Relaxed point defects in Pt2Sn (Pnma)

Each is one defect in a periodic cell, named by the atoms that it adds and removes. Nearby atoms may have rearranged, and its site needn't be the most stable one. Unless it was free, the lattice is the bulk crystal's, which may come from another functional.

One interstitial B atom (BPt32Sn16), relaxed in r2SCAN with the lattice free:
49
Lattice="6.4698 7.4218 -0.1019 -6.47 7.4217 0.102 6.3304 0 8.7654" pbc="T T T"
Sn 5.31 6.457 0.673
Sn -1.16 2.776 0.775
Pt 2.567 2.781 0.758
Pt 2.641 6.53 0.813
Pt 2.641 10.125 0.813
Sn -1.216 6.426 0.93
Pt -3.903 6.452 0.86
Sn -1.216 10.229 0.931
Pt 0.702 0.906 1.724
Pt 0.717 4.677 1.694
Pt 0.717 11.978 1.694
Pt 0.649 8.327 1.796
Pt 3.701 4.629 2.671
Pt -2.73 8.327 2.747
Pt 3.701 12.026 2.671
Pt 3.692 8.327 2.814
Pt 5.775 6.307 3.322
B 5.743 8.327 3.307
Pt 5.775 10.348 3.322
Sn 1.988 2.777 3.542
Sn 1.987 13.878 3.542
Pt -0.794 6.442 3.599
Sn 1.882 6.427 3.576
Pt -0.794 10.213 3.599
Sn 1.882 10.228 3.576
Sn 4.454 0.906 5.225
Pt 7.058 4.676 5.199
Pt 0.661 8.327 5.228
Pt 6.877 8.327 5.157
Pt 0.589 4.557 5.301
Sn 4.385 4.581 5.276
Sn 4.385 12.074 5.276
Sn 4.215 8.327 5.473
Pt 9.002 6.56 6.03
Pt 2.532 2.673 6.132
Pt 2.524 6.396 6.182
Pt 2.524 10.259 6.182
Pt 5.876 2.77 6.978
Pt 5.875 13.885 6.978
Pt 5.759 6.496 7.067
Pt 5.759 10.159 7.067
Pt 10.386 8.327 7.825
Sn 7.667 4.709 7.865
Sn 1.213 8.327 7.927
Sn 7.651 8.327 7.925
Sn 7.667 11.946 7.865
Pt 3.875 4.594 7.966
Pt 3.875 12.061 7.966
Pt 3.892 8.327 8.14

One Sn vacancy (Pt32Sn15), relaxed in r2SCAN:
47
Lattice="-6.4276 -7.4421 0 6.4276 -7.4421 0 6.4276 0 8.7547" pbc="T T T"
Sn -1.314 -12.118 0.841
Pt 2.559 -12.097 0.844
Pt -3.869 -8.369 0.844
Pt 2.445 -8.36 0.833
Sn -1.12 -8.253 0.84
Sn 5.114 -8.347 0.841
Sn -1.12 -4.771 0.84
Pt 2.445 -4.664 0.833
Pt 0.57 -13.954 1.705
Pt 0.547 -10.232 1.72
Pt 0.547 -2.792 1.72
Pt 3.73 -10.207 2.664
Pt -2.695 -6.512 2.658
Pt 3.751 -6.512 2.653
Pt 3.73 -2.816 2.664
Sn 1.94 -12.06 3.544
Pt -0.816 -8.389 3.546
Pt 5.689 -8.377 3.519
Sn 1.86 -8.313 3.459
Sn 1.86 -4.711 3.459
Pt -0.816 -4.635 3.546
Pt 5.689 -4.646 3.519
Sn 1.94 -0.964 3.544
Pt 7.102 -10.269 5.177
Pt 0.674 -10.197 5.177
Pt 0.622 -6.512 5.162
Sn 4.507 -6.512 5.233
Pt 7.189 -6.512 5.193
Sn 4.37 -13.954 5.282
Sn 4.407 -10.19 5.27
Sn 4.407 -2.833 5.27
Pt 2.567 -8.338 6.076
Pt 2.567 -4.685 6.076
Pt 2.536 -12.11 6.199
Pt 8.964 -8.356 6.199
Pt 5.961 -8.374 6.943
Pt 5.961 -4.65 6.943
Pt 5.799 -12.109 7.018
Pt 5.799 -0.914 7.018
Sn 7.693 -10.263 7.895
Pt 3.96 -10.172 7.931
Sn 1.258 -6.512 7.889
Pt 3.954 -6.512 7.879
Pt 3.96 -2.851 7.931
Sn 7.693 -2.76 7.895
Pt 10.107 -6.512 7.956
Pt 7.161 -6.512 8.602
